Relaxed structures from a DFT study of F on O's site next to interstitial H in Si2N2O (Cmc21)

They can include metastable forms and reference structures, such as a clean host or a free molecule. Learned potentials proposed many of the starting structures, and made any amorphous part.

A periodic cell (FHN64O31Si64, charge -2), relaxed in HSE06:
161
Lattice="-4.4433 -8.2584 -9.7141 4.4433 8.2584 -9.7141 13.33 2.7528 0" pbc="T T T"
N 1.964 -0.657 -17.776
N 6.374 2.067 -17.753
N 11.251 2.108 -17.819
O 8.848 1.094 -17.285
O 13.336 3.894 -17.349
Si 1.559 0.835 -17.001
Si 7.291 0.811 -17.004
Si 10.435 0.846 -16.966
Si 11.787 3.522 -16.967
H -0.47 -1.186 -16.16
N 2.317 -2.025 -15.303
N 1.934 0.71 -15.339
N 6.926 0.668 -15.329
N 10.757 0.718 -15.317
N 2.505 3.444 -15.331
N 6.418 3.426 -15.326
N 11.512 3.396 -15.306
O 8.88 -1.177 -14.814
O 4.449 1.628 -14.803
O 8.932 4.343 -14.822
Si 12.278 1.686 -14.717
Si 7.326 -0.838 -14.571
Si 10.461 -0.781 -14.583
Si 2.863 1.919 -14.578
Si 6.025 1.921 -14.567
Si 10.545 4.585 -14.591
Si 7.366 4.66 -14.573
Si 1.297 -0.739 -14.495
F -0.407 -2.609 -14.259
N 2.463 -3.418 -12.878
N 6.384 -3.428 -12.91
N 6.952 -0.677 -12.893
N 10.767 -0.72 -12.881
N 1.976 -0.638 -12.859
N 11.538 2.011 -12.929
N 2.514 2.086 -12.896
N 6.411 2.069 -12.895
N 6.961 4.814 -12.903
N 10.857 4.788 -12.905
N 15.296 7.582 -12.911
O 4.448 -1.619 -12.371
O 8.925 1.179 -12.372
O 4.462 3.909 -12.367
O 8.896 6.631 -12.375
O -0.018 -4.427 -12.312
O 13.359 3.975 -12.31
Si 10.532 0.852 -12.2
Si 11.799 3.515 -12.19
Si 10.474 6.289 -12.164
Si -1.607 -4.682 -12.148
Si 1.562 -4.677 -12.13
Si 2.86 -1.901 -12.141
Si 6.021 -1.92 -12.138
Si 1.589 0.848 -12.115
Si 7.361 0.833 -12.142
Si 2.883 3.586 -12.142
Si 6.036 3.577 -12.141
Si 7.321 6.323 -12.142
N -1.976 -4.838 -10.472
N 1.965 -4.829 -10.461
N 6.93 -4.819 -10.497
N 2.505 -2.068 -10.457
N 6.4 -2.074 -10.467
N 6.945 0.684 -10.47
N 10.851 0.673 -10.487
N 2.491 3.442 -10.471
N 6.409 3.436 -10.467
N 11.374 3.419 -10.493
N 6.918 6.186 -10.475
N 10.842 6.173 -10.485
N 11.367 8.933 -10.474
N 15.276 8.935 -10.494
N 1.971 0.691 -10.442
O -0.008 -6.647 -9.958
O 4.454 -3.894 -9.941
O 0.011 -1.134 -9.923
O 8.882 -1.137 -9.936
O 4.452 1.629 -9.934
O 8.88 4.378 -9.935
O 4.421 7.119 -9.939
O 13.32 7.12 -9.937
Si -1.585 -6.334 -9.717
Si 1.566 -6.334 -9.713
Si 2.881 -3.578 -9.71
Si 6.032 -3.586 -9.695
Si 1.586 -0.821 -9.705
Si 7.311 -0.826 -9.707
Si 10.46 -0.819 -9.731
Si 2.874 1.941 -9.698
Si 6.03 1.931 -9.71
Si 11.755 1.922 -9.735
Si 7.306 4.693 -9.694
Si 10.468 4.664 -9.734
Si 5.997 7.436 -9.712
Si 11.74 7.423 -9.716
Si 14.899 7.442 -9.708
Si 16.166 10.193 -9.719
N 10.844 -0.678 -8.052
N 11.367 2.076 -8.054
N 10.826 4.828 -8.052
N 11.318 7.573 -8.055
N -1.943 -6.18 -8.046
N 2.499 -3.436 -8.037
N 6.421 -3.446 -8.033
N 1.961 -0.681 -8.029
N 6.925 -0.68 -8.037
N 2.475 2.081 -8.035
N 6.405 2.08 -8.037
N 6.903 4.843 -8.03
N 15.283 7.595 -8.049
O 0.007 -4.349 -7.512
O 4.457 -1.623 -7.512
O 8.882 1.134 -7.513
O 4.428 3.866 -7.53
O 13.317 3.882 -7.496
O 8.836 6.622 -7.445
Si -1.57 -4.677 -7.291
Si 1.579 -4.68 -7.279
Si 6.035 -1.956 -7.273
Si 2.883 -1.93 -7.279
Si 1.57 0.828 -7.279
Si 7.306 0.823 -7.279
Si 10.461 0.825 -7.297
Si 2.848 3.597 -7.274
Si 6 3.585 -7.275
Si 11.734 3.582 -7.291
Si 10.418 6.326 -7.28
Si 7.239 6.355 -7.23
N 2.502 -2.087 -5.607
N 6.411 -2.1 -5.606
N 1.96 0.668 -5.613
N 6.923 0.673 -5.609
N 10.843 0.68 -5.625
N 2.455 3.422 -5.619
N 6.388 3.434 -5.608
N 11.322 3.434 -5.623
N 10.832 6.187 -5.616
O -0.006 -1.12 -5.101
O 8.892 -1.127 -5.093
O 4.437 1.614 -5.085
O 8.822 4.458 -5.091
Si 1.579 -0.837 -4.86
Si 7.307 -0.844 -4.861
Si 10.468 -0.827 -4.865
Si 2.858 1.936 -4.861
Si 6.012 1.931 -4.852
Si 11.743 1.935 -4.869
Si 7.224 4.747 -4.852
Si 10.411 4.695 -4.861
N 1.951 -0.695 -3.187
N 6.932 -0.693 -3.189
N 2.481 2.059 -3.19
N 6.398 2.074 -3.182
N 11.361 2.076 -3.201
O 8.878 1.126 -2.676
O 13.323 3.875 -2.69
Si 1.568 0.818 -2.438
Si 7.302 0.815 -2.433
Si 10.455 0.823 -2.441
Si 11.746 3.583 -2.445
N 1.942 0.677 -0.767

A periodic cell (FHN64O31Si64, charge -2), relaxed in DD-r2SCAN (31.1% exact exchange):
161
Lattice="-4.4162 -8.2106 -9.6588 4.4162 8.2106 -9.6588 13.2486 2.7369 0" pbc="T T T"
N 1.951 -0.651 -17.675
N 6.33 2.056 -17.65
N 11.185 2.099 -17.716
O 13.253 3.871 -17.255
O 8.793 1.091 -17.187
Si 1.548 0.833 -16.906
Si 7.246 0.809 -16.907
Si 10.37 0.846 -16.867
Si 11.713 3.509 -16.875
H -0.451 -1.208 -16.064
N 1.916 0.712 -15.251
N 2.303 -2.01 -15.214
N 6.887 0.668 -15.24
N 10.691 0.716 -15.227
N 2.495 3.428 -15.242
N 6.375 3.411 -15.237
N 11.45 3.379 -15.222
O 8.826 -1.168 -14.734
O 4.421 1.619 -14.723
O 8.879 4.317 -14.742
Si 12.212 1.667 -14.628
Si 7.281 -0.831 -14.488
Si 10.395 -0.775 -14.498
Si 2.846 1.91 -14.494
Si 5.987 1.912 -14.484
Si 7.323 4.634 -14.49
Si 10.482 4.556 -14.509
Si 1.293 -0.731 -14.412
F -0.408 -2.605 -14.169
N 11.474 1.998 -12.852
N 2.45 -3.396 -12.803
N 6.34 -3.408 -12.835
N 6.914 -0.672 -12.818
N 10.695 -0.716 -12.805
N 1.96 -0.631 -12.783
N 2.504 2.076 -12.82
N 6.367 2.057 -12.82
N 6.925 4.786 -12.828
N 10.786 4.759 -12.832
N 15.198 7.539 -12.835
O 4.42 -1.605 -12.305
O 8.87 1.178 -12.304
O 4.435 3.892 -12.299
O 8.842 6.596 -12.308
O -0.019 -4.397 -12.244
O 13.278 3.958 -12.24
Si -1.597 -4.652 -12.079
Si 1.551 -4.647 -12.061
Si 2.843 -1.886 -12.072
Si 5.983 -1.905 -12.069
Si 7.317 0.832 -12.072
Si 10.467 0.849 -12.131
Si 11.728 3.497 -12.121
Si 2.867 3.57 -12.072
Si 5.999 3.56 -12.072
Si 7.278 6.289 -12.073
Si 10.41 6.255 -12.096
Si 1.58 0.849 -12.044
N -1.96 -4.806 -10.411
N 1.948 -4.797 -10.4
N 6.893 -4.786 -10.436
N 2.495 -2.051 -10.395
N 6.355 -2.057 -10.406
N 1.955 0.692 -10.379
N 6.907 0.685 -10.409
N 10.78 0.673 -10.426
N 2.481 3.428 -10.409
N 6.365 3.421 -10.405
N 11.309 3.403 -10.431
N 10.772 6.141 -10.425
N 6.88 6.155 -10.414
N 11.302 8.885 -10.413
N 15.177 8.888 -10.433
O -0.008 -6.608 -9.905
O 4.426 -3.87 -9.888
O 0.011 -1.126 -9.869
O 8.827 -1.13 -9.882
O 4.425 1.621 -9.879
O 8.825 4.354 -9.881
O 4.393 7.078 -9.882
O 13.239 7.08 -9.881
Si -1.576 -6.296 -9.662
Si 1.555 -6.296 -9.658
Si 2.864 -3.555 -9.655
Si 7.266 -0.819 -9.652
Si 10.394 -0.813 -9.675
Si 5.993 1.922 -9.654
Si 11.684 1.912 -9.679
Si 10.403 4.638 -9.679
Si 5.96 7.394 -9.657
Si 11.669 7.381 -9.661
Si 14.807 7.402 -9.651
Si 16.067 10.136 -9.663
Si 5.994 -3.563 -9.641
Si 1.575 -0.814 -9.649
Si 2.858 1.933 -9.641
Si 7.262 4.668 -9.639
N -1.927 -6.143 -7.998
N 2.489 -3.415 -7.99
N 6.376 -3.421 -7.988
N 1.944 -0.676 -7.981
N 6.887 -0.674 -7.99
N 10.772 -0.673 -8.005
N 2.464 2.071 -7.987
N 6.361 2.069 -7.989
N 11.303 2.064 -8.006
N 6.865 4.816 -7.982
N 10.755 4.8 -8.005
N 11.252 7.529 -8.008
N 15.186 7.553 -8.001
O 0.007 -4.319 -7.473
O 4.429 -1.608 -7.472
O 8.828 1.132 -7.473
O 4.401 3.848 -7.489
O 13.236 3.864 -7.455
O 8.782 6.587 -7.402
Si 10.396 0.823 -7.255
Si -1.559 -4.647 -7.249
Si 1.569 -4.65 -7.238
Si 2.866 -1.915 -7.237
Si 5.997 -1.939 -7.231
Si 1.559 0.827 -7.237
Si 7.262 0.822 -7.236
Si 2.831 3.581 -7.231
Si 5.963 3.568 -7.233
Si 11.663 3.564 -7.249
Si 7.194 6.322 -7.188
Si 10.354 6.293 -7.238
N 2.492 -2.071 -5.574
N 6.368 -2.085 -5.573
N 1.943 0.668 -5.579
N 6.885 0.673 -5.575
N 10.772 0.68 -5.592
N 2.445 3.406 -5.585
N 6.343 3.418 -5.574
N 11.256 3.418 -5.589
N 10.762 6.155 -5.582
O -0.006 -1.113 -5.075
O 8.837 -1.12 -5.068
O 4.41 1.605 -5.059
O 8.766 4.436 -5.064
Si 1.568 -0.831 -4.832
Si 7.264 -0.839 -4.833
Si 10.403 -0.821 -4.837
Si 2.841 1.927 -4.833
Si 5.974 1.921 -4.824
Si 11.672 1.925 -4.841
Si 7.178 4.722 -4.823
Si 10.346 4.67 -4.833
N 1.935 -0.692 -3.168
N 6.895 -0.69 -3.169
N 2.471 2.047 -3.17
N 6.353 2.062 -3.162
N 11.296 2.065 -3.181
O 8.823 1.124 -2.665
O 13.242 3.857 -2.679
Si 1.558 0.816 -2.424
Si 7.258 0.813 -2.419
Si 10.39 0.822 -2.426
Si 11.675 3.566 -2.431
N 1.924 0.677 -0.762

A periodic cell (FHN64O31Si64, charge -2), relaxed in r2SCAN:
161
Lattice="-4.4423 -8.2515 -9.7119 4.4423 8.2515 -9.7119 13.327 2.7505 0" pbc="T T T"
N 1.955 -0.656 -17.769
N 11.257 2.108 -17.811
N 6.36 2.064 -17.744
O 13.331 3.907 -17.358
O 8.846 1.114 -17.288
Si 1.555 0.84 -16.997
Si 7.291 0.815 -16.998
Si 10.431 0.851 -16.96
Si 11.783 3.531 -16.967
H -0.452 -1.208 -16.154
N 2.323 -2.018 -15.295
N 1.92 0.718 -15.332
N 6.935 0.674 -15.32
N 10.755 0.721 -15.309
N 2.518 3.448 -15.322
N 6.404 3.429 -15.317
N 11.522 3.399 -15.304
O 8.88 -1.187 -14.823
O 4.447 1.609 -14.811
O 8.93 4.321 -14.831
Si 12.291 1.677 -14.712
Si 7.328 -0.836 -14.566
Si 10.458 -0.78 -14.578
Si 2.864 1.918 -14.573
Si 6.02 1.919 -14.562
Si 10.542 4.578 -14.588
Si 7.367 4.655 -14.568
Si 1.297 -0.737 -14.489
F -0.398 -2.625 -14.25
N 2.471 -3.415 -12.87
N 6.371 -3.427 -12.902
N 6.962 -0.678 -12.886
N 10.755 -0.719 -12.874
N 11.547 2.008 -12.918
N 2.525 2.083 -12.887
N 6.397 2.066 -12.887
N 6.973 4.807 -12.895
N 10.843 4.78 -12.899
N 15.279 7.574 -12.903
N 1.964 -0.637 -12.849
O 4.446 -1.597 -12.383
O 8.923 1.198 -12.381
O 4.461 3.928 -12.376
O 8.894 6.647 -12.385
O -0.018 -4.406 -12.316
O 13.356 3.995 -12.317
Si 10.528 0.856 -12.195
Si 11.799 3.516 -12.185
Si 10.47 6.287 -12.161
Si -1.605 -4.674 -12.144
Si 1.56 -4.669 -12.125
Si 2.862 -1.894 -12.136
Si 6.017 -1.913 -12.135
Si 7.362 0.838 -12.138
Si 1.586 0.854 -12.109
Si 2.885 3.588 -12.138
Si 6.032 3.579 -12.137
Si 7.323 6.322 -12.138
N -1.966 -4.828 -10.465
N 1.953 -4.819 -10.453
N 6.942 -4.808 -10.49
N 6.384 -2.064 -10.461
N 6.956 0.691 -10.463
N 10.835 0.678 -10.479
N 2.503 3.445 -10.464
N 6.394 3.44 -10.459
N 11.384 3.422 -10.484
N 6.929 6.187 -10.468
N 10.827 6.173 -10.478
N 11.376 8.931 -10.467
N 15.259 8.934 -10.487
N 2.518 -2.06 -10.449
N 1.957 0.697 -10.433
O -0.008 -6.657 -9.968
O 4.453 -3.908 -9.952
O 0.011 -1.152 -9.932
O 8.879 -1.155 -9.945
O 4.45 1.61 -9.943
O 8.877 4.357 -9.944
O 4.419 7.097 -9.945
O 13.318 7.098 -9.946
Si -1.584 -6.328 -9.714
Si 1.563 -6.329 -9.709
Si 2.884 -3.575 -9.707
Si 6.028 -3.581 -9.694
Si 1.582 -0.821 -9.701
Si 7.311 -0.825 -9.704
Si 10.453 -0.819 -9.726
Si 2.876 1.94 -9.693
Si 6.026 1.93 -9.706
Si 11.755 1.919 -9.73
Si 7.307 4.69 -9.691
Si 10.463 4.66 -9.73
Si 5.994 7.43 -9.709
Si 11.74 7.416 -9.713
Si 14.893 7.436 -9.705
Si 16.164 10.185 -9.716
N -1.932 -6.176 -8.039
N 2.511 -3.435 -8.03
N 6.406 -3.439 -8.03
N 1.947 -0.682 -8.022
N 6.935 -0.679 -8.031
N 10.828 -0.679 -8.045
N 2.487 2.078 -8.028
N 6.39 2.077 -8.031
N 11.378 2.072 -8.047
N 6.913 4.838 -8.023
N 10.811 4.822 -8.045
N 11.328 7.565 -8.048
N 15.268 7.588 -8.043
O 0.007 -4.324 -7.523
O 4.454 -1.598 -7.522
O 8.88 1.156 -7.523
O 4.427 3.886 -7.539
O 13.314 3.901 -7.505
O 8.834 6.637 -7.451
Si -1.567 -4.668 -7.288
Si 1.576 -4.672 -7.276
Si 2.884 -1.924 -7.276
Si 6.03 -1.946 -7.27
Si 1.567 0.832 -7.276
Si 7.306 0.828 -7.275
Si 10.455 0.829 -7.294
Si 2.849 3.599 -7.271
Si 5.996 3.587 -7.272
Si 11.734 3.583 -7.287
Si 10.414 6.326 -7.276
Si 7.239 6.355 -7.227
N 2.513 -2.08 -5.601
N 6.396 -2.093 -5.601
N 1.947 0.673 -5.607
N 6.934 0.678 -5.603
N 10.827 0.685 -5.619
N 2.465 3.423 -5.613
N 6.373 3.436 -5.602
N 11.33 3.436 -5.616
N 10.82 6.187 -5.61
O -0.006 -1.136 -5.111
O 8.89 -1.145 -5.105
O 4.436 1.594 -5.095
O 8.819 4.443 -5.101
Si 1.576 -0.837 -4.857
Si 7.308 -0.845 -4.859
Si 10.463 -0.827 -4.863
Si 2.86 1.934 -4.858
Si 11.742 1.933 -4.866
Si 10.406 4.692 -4.858
Si 6.008 1.928 -4.849
Si 7.222 4.743 -4.848
N 1.939 -0.697 -3.182
N 6.944 -0.696 -3.183
N 2.492 2.055 -3.185
N 6.384 2.07 -3.176
N 11.371 2.073 -3.195
O 8.876 1.146 -2.688
O 13.32 3.893 -2.703
Si 1.565 0.822 -2.437
Si 7.303 0.819 -2.431
Si 10.45 0.827 -2.439
Si 11.746 3.585 -2.443
N 1.928 0.683 -0.763
